Relaxed structures: amorphous Si93Sr7 oxynitride with 67% N

A learned potential made each cell by melting and quenching, and DFT then relaxed it at 0 K.

A cell of the glass, with its volume free (N40O19Si38Sr3), relaxed in r2SCAN+rVV10:
100
Lattice="10.4073 0 0 0 10.4073 0 0 0 10.4073" pbc="T T T"
N 2.434 10.191 0.138
N 6.57 1.163 0.272
Si 7.782 2.41 0.313
Si 1.144 9.094 0.337
O 0.299 4.134 0.395
Si 6.048 7.704 0.409
O 3.302 5.271 0.925
Si 3.911 9.576 0.907
Si 2.449 6.711 0.961
N 9.355 1.964 1.144
Si 3.31 3.661 1.33
O 9.142 7.431 1.36
N 5.923 6.392 1.457
O 4.188 0.688 1.563
N 5.451 8.9 1.566
Si 5.563 1.533 1.652
N 7.428 3.316 1.743
Si 6.261 4.613 1.655
N 3.115 8.102 1.755
Sr 8.847 9.993 1.752
Si 0.702 4.503 1.92
N 1.158 6.139 1.964
O 0.649 8.781 1.986
N 4.867 3.231 2.139
N 1.993 3.421 2.388
Si 0.006 7.308 2.355
Si 8.907 2.892 2.537
N 6.362 0.708 2.968
N 9.835 4.252 3.043
Si 6.017 6.784 3.116
Si 5.74 9.511 3.077
O 0.948 0.913 3.157
N 6.606 5.191 3.296
Si 3.334 8.093 3.512
Si 1.881 2.213 3.595
N 6.855 8.317 3.723
O 9.757 6.892 3.794
N 8.823 1.73 3.876
Si 4.674 3.027 3.914
N 4.464 6.863 3.902
N 4.267 9.52 3.998
N 3.464 1.815 4.095
Si 7.203 1.376 4.285
Si 9.766 5.345 4.422
Si 10.33 1.085 4.499
O 3.988 4.335 4.533
N 1.939 7.931 4.537
N 6.289 2.829 4.557
Si 6.871 4.459 4.763
O 0.876 2.426 4.939
Si 3.802 0.4 5.005
Si 4.448 5.764 5.197
Si 7.31 8.788 5.298
N 8.377 5.036 5.357
N 0.756 5.306 5.444
N 10.252 10.075 5.391
N 7.143 0.092 5.475
Si 1.236 9.152 5.624
Si 1.731 6.718 5.786
O 2.514 10.208 5.846
N 5.956 5.454 5.854
N 4.752 1.069 6.293
N 3.3 6.203 6.378
Si 7.454 6.044 6.513
N 7.631 7.731 6.484
Si 0.865 4.153 6.81
Si 6.454 0.96 6.885
O 7.437 2.323 6.952
N 2.548 3.428 7.004
N 1.213 7.949 6.958
O 9.844 3.463 7.105
Si 3.7 2.111 7.288
Si 2.945 5.024 7.617
Si 8.333 3.451 7.778
Sr 3.758 8.864 7.817
N 7.54 5.011 7.901
Sr 9.254 9.638 7.871
N 1.328 5.403 8.026
O 4.973 2.784 8.088
N 6.756 10.359 8.133
O 3.121 0.96 8.296
Si 0.79 6.998 8.52
O 4.047 5.037 8.754
N 9.622 7.323 8.808
N 0.857 1.837 9.324
Si 6.76 5.491 9.349
O 5.795 6.876 9.323
N 8.631 2.889 9.35
Si 4.621 3.645 9.418
Si 2.355 1.35 9.727
Si 6.459 10.075 9.706
O 4.859 9.482 9.815
N 1.775 7.527 9.944
Si 10.187 2.679 10.174
N 5.999 4.203 10.242
Si 8.705 7.409 10.168
O 10.166 9.618 10.155
N 3.421 2.755 10.292
O 7.97 5.943 10.316
N 7.426 8.671 10.272

A cell of the glass, with its volume free (N38O20Si37Sr3), relaxed in r2SCAN+rVV10:
98
Lattice="10.6466 0 0 0 10.6466 0 0 0 10.6466" pbc="T T T"
N 10.238 4.391 0.175
N 1.499 6.574 0.222
Si 3.631 3.286 0.594
Si 1.206 4.941 0.59
N 4.962 4.243 0.716
Si 6.497 4.842 0.811
N 0.64 1.883 1.034
Si 7.975 2.026 1.093
O 6.75 0.908 1.247
Si 5.142 7.762 1.306
Si 3.005 1.12 1.568
N 7.594 3.711 1.586
O 5.846 9.221 1.641
N 6.455 6.554 1.699
O 2.228 10.343 1.728
Si 2.168 6.881 1.775
N 3.748 7.277 2.045
N 3.008 2.781 2.208
N 1.807 5.127 2.191
O 4.388 0.68 2.286
Si 5.824 0.036 2.437
Si 10.571 1.615 2.537
N 8.875 1.807 2.53
N 1.027 7.963 2.483
O 9.156 6.776 2.636
Sr 4.579 5.162 3.039
Si 7.578 6.998 2.975
Si 1.597 9.544 2.987
Si 8.019 3.157 3.235
Si 1.944 3.69 3.183
N 0.165 10.62 3.227
Si 10.487 7.23 3.467
O 7.723 8.522 3.584
N 0.621 2.743 3.741
O 6.438 2.753 3.672
N 6.048 10.549 4.085
O 0.322 5.853 4.15
O 7.128 6.064 4.246
N 2.412 9.358 4.443
Si 9.924 9.922 4.423
N 8.745 3.705 4.604
N 2.641 4.437 4.735
Si 7.214 9.598 4.722
N 10.435 8.363 4.829
Si 10.229 3.18 5.106
Si 6.108 2.798 5.246
N 8.614 10.55 5.187
Si 1.334 5.471 5.343
N 5.415 4.451 5.415
Si 1.47 8.472 5.496
Si 6.214 5.901 5.583
O 5.145 7.165 5.572
Si 3.809 3.863 5.885
O 1.849 6.907 5.911
Sr 4.166 10.443 5.864
N 4.604 2.296 5.958
O 7.231 2.019 6.147
O 6.965 8.859 6.147
N 0.364 4.33 6.177
N 10.164 1.831 6.344
Si 8.562 1.117 6.405
Si 5.939 7.834 6.905
O 1.471 9.353 6.874
N 6.735 6.26 7.205
N 3.467 3.852 7.621
O 2.267 1.308 7.729
Si 0.636 1.616 7.686
Si 4.902 2.68 7.725
Si 10.489 4.498 7.771
O 8.27 0.547 7.927
N 5.066 8.808 7.879
O 6.211 3.659 8.017
N 8.946 4.853 8.29
Si 7.168 4.972 8.289
N 1.103 5.474 8.396
N 4.861 1.21 8.461
Si 1.265 9.649 8.465
N 0.156 0.306 8.675
N 0.531 3.042 8.667
Si 2.148 4.109 8.692
O 2.96 7.239 8.662
N 0.461 8.254 9.046
Si 3.933 8.463 9.03
Si 3.339 0.874 9.077
Si 1.498 6.881 9.237
N 2.846 9.846 9.181
Si 9.205 0.387 9.291
Sr 6.29 10.21 9.774
Si 9.669 8.301 9.88
N 7.279 5.187 9.994
Si 8.995 5.27 10.007
N 8.738 9.603 10.054
N 8.908 1.836 10.247
N 2.394 4.065 10.34
O 9.265 6.855 10.342
O 4.855 8.088 10.345
Si 10.466 2.684 10.476
N 3.385 1.615 10.618

A cell of the glass, with its volume free (N40O20Si39Sr2), relaxed in r2SCAN+rVV10:
101
Lattice="10.5208 0 0 0 10.5208 0 0 0 10.5208" pbc="T T T"
O 5.794 8.485 0.135
N 7.749 6.785 0.662
Si 4.765 9.637 0.673
O 8.147 9.458 0.844
N 3.258 4.29 0.922
N 7.996 1.672 0.959
Si 4.005 2.722 1.038
Sr 10.157 3.298 0.954
N 10.323 5.933 1.044
Si 7.065 8.26 1.095
Si 0.861 7.163 1.286
O 3.572 8.835 1.364
O 0.708 0.285 1.462
O 3.118 1.466 1.536
Si 6.179 4.534 1.59
O 2.547 6.737 1.555
N 5.564 0.155 1.734
N 5.52 2.931 1.838
Si 8.828 6.072 1.792
Si 6.578 1.574 1.862
Si 3.404 5.433 2.114
N 5.077 5.76 2.209
N 7.774 4.681 2.272
Si 1.96 0.728 2.429
Si 2.727 8.298 2.707
N 6.379 8.342 2.75
N 0.955 7.85 2.88
Si 5.888 9.941 3.248
Si 5.472 6.971 3.326
N 2.539 9.916 3.272
N 1.526 1.988 3.423
N 10.008 3.784 3.367
O 2.666 4.907 3.453
N 9.064 6.445 3.52
N 6.815 1.043 3.598
Si 8.71 4.686 3.773
N 3.915 7.553 3.89
Si 10.504 7.187 4.132
Si 0.235 2.681 4.287
O 6.273 6.118 4.435
Si 8.07 0.667 4.733
O 8.098 9.57 4.672
N 4.919 10.22 4.672
Si 2.694 2.291 4.776
N 4.358 2.562 4.793
Si 3.164 9.975 4.819
Si 5.48 1.369 4.931
Si 1.979 4.955 4.917
N 9.353 1.744 5.04
O 0.729 5.985 4.988
N 1.453 3.414 5.421
N 2.417 0.79 5.479
N 8.118 4.315 5.458
N 10.201 8.249 5.515
Si 3.551 7.313 5.601
Si 7.017 5.672 5.783
N 2.474 8.637 5.756
N 3.064 5.674 6.011
Si 8.612 8.633 5.964
N 6.968 1.257 6.106
Si 8.315 2.641 6.165
N 7.574 7.299 6.371
Si 0.95 8.722 6.559
O 5.882 4.936 6.686
N 4.763 7.179 6.82
Si 2.19 0.657 7.092
Si 4.386 5.494 7.114
N 8.576 9.869 7.223
N 0.719 10.309 7.305
Si 6.258 7.687 7.457
O 3.549 10.422 7.489
Si 7.052 0.058 7.652
O 2.305 2.114 7.718
N 9.113 2.255 7.711
N 5.892 9.334 7.735
Sr 0.314 4.809 7.791
O 1.002 7.647 7.821
Si 9.758 0.414 7.955
N 6.463 2.884 8.301
Si 4.338 9.509 8.499
N 4.035 4.729 8.587
Si 7.998 3.237 8.72
O 6.647 6.784 8.745
O 3.381 8.243 8.9
O 7.282 0.459 9.203
Si 5.267 3.628 9.222
N 8.606 4.729 9.177
Si 1.897 7.686 9.211
Si 2.457 2.142 9.338
N 1.488 3.497 9.646
O 1.965 6.097 9.554
N 9.828 0.253 9.685
O 1.917 0.619 9.745
Si 2.728 4.649 9.817
Si 7.329 5.755 9.813
O 4.442 10.39 9.832
N 4.109 2.466 9.866
N 6.141 4.646 10.396
Si 8.289 0.339 10.509
N 1.066 8.464 10.51
Si 0.76 10.211 10.46

A cell of the glass, with its volume free (N40O19Si38Sr3), relaxed in r2SCAN+rVV10:
100
Lattice="10.713 0 0 0 10.713 0 0 0 10.713" pbc="T T T"
Si 6.586 1.978 0.302
N 5.13 2.932 0.267
Si 2.771 5.049 0.261
O 0.565 8.408 0.631
N 8.173 2.448 0.694
O 9.641 6.453 0.745
O 6.983 6.975 0.838
O 2.386 10.222 0.806
Sr 9.476 0.072 0.859
O 2.537 3.457 0.998
Si 0.478 6.802 1.014
N 6.212 0.552 1.248
Si 1.117 2.454 1.327
O 3.93 5.262 1.413
Si 9.025 3.601 1.456
Si 4.283 3.599 1.557
Si 8.291 6.518 1.682
N 10.695 3.637 1.98
N 8.207 4.874 2.205
Si 2.327 10.443 2.436
N 1.536 1.295 2.587
N 1.057 6.363 2.57
Si 5.686 0.043 2.78
O 8.508 7.643 2.825
O 8.455 10.302 2.845
N 5.046 3.356 2.913
N 3.951 10.419 2.939
N 6.046 9.075 3.09
O 1.429 9.225 3.174
Si 0.652 4.723 3.273
Si 7.779 8.998 3.439
Sr 5.018 5.868 3.706
Si 1.764 7.608 3.699
N 3.427 7.644 3.683
Si 4.398 8.959 3.786
N 2.039 3.82 3.911
Si 8.323 4.632 3.938
Si 1.797 2.105 4.107
Si 5.961 2.823 4.127
N 7.739 2.986 4.257
N 9.986 4.964 4.316
N 6.033 1.057 4.377
N 7.265 5.712 4.542
N 3.315 1.74 4.781
N 7.757 9.038 5.14
N 1.099 6.949 5.238
N 0.564 2.14 5.306
Si 3.414 3.6 5.314
Si 4.477 0.646 5.411
Si 7.764 1.684 5.376
N 4.635 9.607 5.402
N 5.183 3.575 5.466
O 3.352 5.321 5.57
Si 10.367 5.931 5.675
N 9.033 0.648 5.876
Si 6.198 8.972 5.89
Si 7.278 6.302 6.07
Si 2.051 5.932 6.3
N 5.994 7.392 6.346
Si 10.646 0.983 6.354
N 9.032 6.608 6.511
Si 8.328 9.917 6.472
O 0.701 10.239 6.62
Si 0.988 3.182 6.724
N 0.689 4.894 6.673
N 7.057 2.159 6.868
N 2.679 3.186 6.862
Si 6.082 3.599 6.929
N 4.57 0.917 7.142
N 6.74 10.104 7.159
N 6.905 5.049 7.255
N 9.245 9.205 7.677
Si 6.235 0.908 7.789
N 0.278 1.966 7.781
Si 3.645 2.204 7.835
O 2.598 6.563 7.75
Si 9.261 7.489 7.969
Sr 4.367 8.471 8.001
Si 0.184 9.396 7.95
N 5.011 3.198 8.21
N 0.26 7.683 8.391
Si 6.888 5.83 8.739
O 2.7 1.651 9.047
Si 1.65 6.97 9.025
N 8.08 7.012 9.078
Si 1.063 1.36 9.214
O 5.715 6.892 9.24
N 0.813 10.296 9.276
N 6.504 0.957 9.517
O 2.524 8.263 9.634
Si 5.102 3.978 9.66
O 3.685 4.821 9.673
O 6.581 4.642 9.818
Si 6.849 7.855 10.154
O 5.476 9.024 10.197
N 1.466 6 10.485
Si 1.593 9.34 10.46
O 7.763 9.303 10.525
Si 6.417 10.295 10.548
N 0.488 1.853 10.677

A cell of the glass, with its volume free (N38O20Si37Sr3), relaxed in r2SCAN+rVV10:
98
Lattice="10.6775 0 0 0 10.6775 0 0 0 10.6775" pbc="T T T"
O 4.312 1.009 0.2
N 8.776 3.727 0.243
N 7.579 9.432 0.174
Si 0.778 7.503 0.312
Si 7.117 4.337 0.567
Si 10.229 4.644 0.672
O 6.235 2.902 0.84
N 0.804 3.434 0.889
Si 8.928 8.734 0.959
Si 6.07 9.359 0.953
Si 4.806 2.136 1.212
O 3.549 3.138 1.206
O 2.647 5.404 1.203
O 8.244 7.394 1.586
Sr 8.357 1.063 2.037
N 0.927 7.782 2.073
N 9.58 9.722 2.142
N 10.235 5.393 2.247
Si 3.203 4.281 2.281
N 7.496 4.914 2.259
O 5.777 7.051 2.325
N 6.269 10.105 2.35
Si 0.785 2.948 2.563
Si 7.313 6.61 2.574
O 4.852 1.666 2.77
O 4.587 4.854 2.829
O 1.116 1.376 2.855
Si 8.989 4.582 2.993
Si 0.531 6.52 3.166
O 3.43 7.34 3.207
Si 10.56 8.906 3.182
N 9.787 3.049 3.337
Si 4.733 6.374 3.377
Si 5.659 0.437 3.471
N 2.065 3.735 3.461
O 2.929 10.242 3.522
Si 1.623 0.38 3.991
N 10.113 7.494 4.028
O 7.526 6.918 4.157
N 7.039 1.093 4.322
N 0.429 9.992 4.529
O 9.184 5.108 4.627
N 1.601 6.015 4.644
Si 3.008 7.028 4.781
N 5.071 10.31 4.904
Si 9.714 3.477 5.03
Si 8.92 6.892 5.02
Si 1.923 4.336 5.149
N 4.534 6.244 5.076
Si 3.492 9.894 5.05
N 5.861 3.759 5.44
Si 6.812 2.436 5.46
O 3.002 8.438 5.566
Si 6.558 10.631 5.698
N 0.515 3.468 5.84
N 2.406 0.374 5.899
N 8.43 2.969 5.936
Si 4.853 4.872 6.1
O 7.14 9.224 6.184
Si 0.762 10.179 6.27
N 3.148 4.327 6.388
N 9.049 7.342 6.567
N 6.507 1.265 6.704
N 10.486 0.761 7.064
Si 0.313 2.41 7.309
Si 7.968 8.345 7.326
N 0.978 8.984 7.395
Si 8.293 3.637 7.501
Si 3.026 1.074 7.621
O 5.331 5.423 7.634
O 7.991 5.201 7.705
N 1.867 2.293 7.92
Sr 0.416 6.609 7.92
N 4.313 2.235 8.003
Si 3.075 3.536 7.998
Si 5.989 1.773 8.204
N 9.816 3.232 8.296
O 6.893 7.468 8.252
N 8.646 9.573 8.318
Si 6.699 5.839 8.513
N 3.227 10.363 8.638
Si 9.976 10.654 8.575
N 7.271 2.859 8.661
Si 1.736 9.367 8.891
N 6.077 0.322 9.142
N 2.757 4.59 9.251
O 0.612 10.428 9.527
Si 7.653 10.391 9.459
Si 8.771 2.591 9.555
N 8.926 0.919 9.72
N 1.917 7.986 9.844
Si 4.54 10.446 9.811
N 6.509 5.447 10.157
Sr 4.162 6.716 10.162
N 0.477 5.761 10.447
Si 1.836 4.614 10.618
O 9.99 8.136 10.561
N 4.793 9.031 10.666
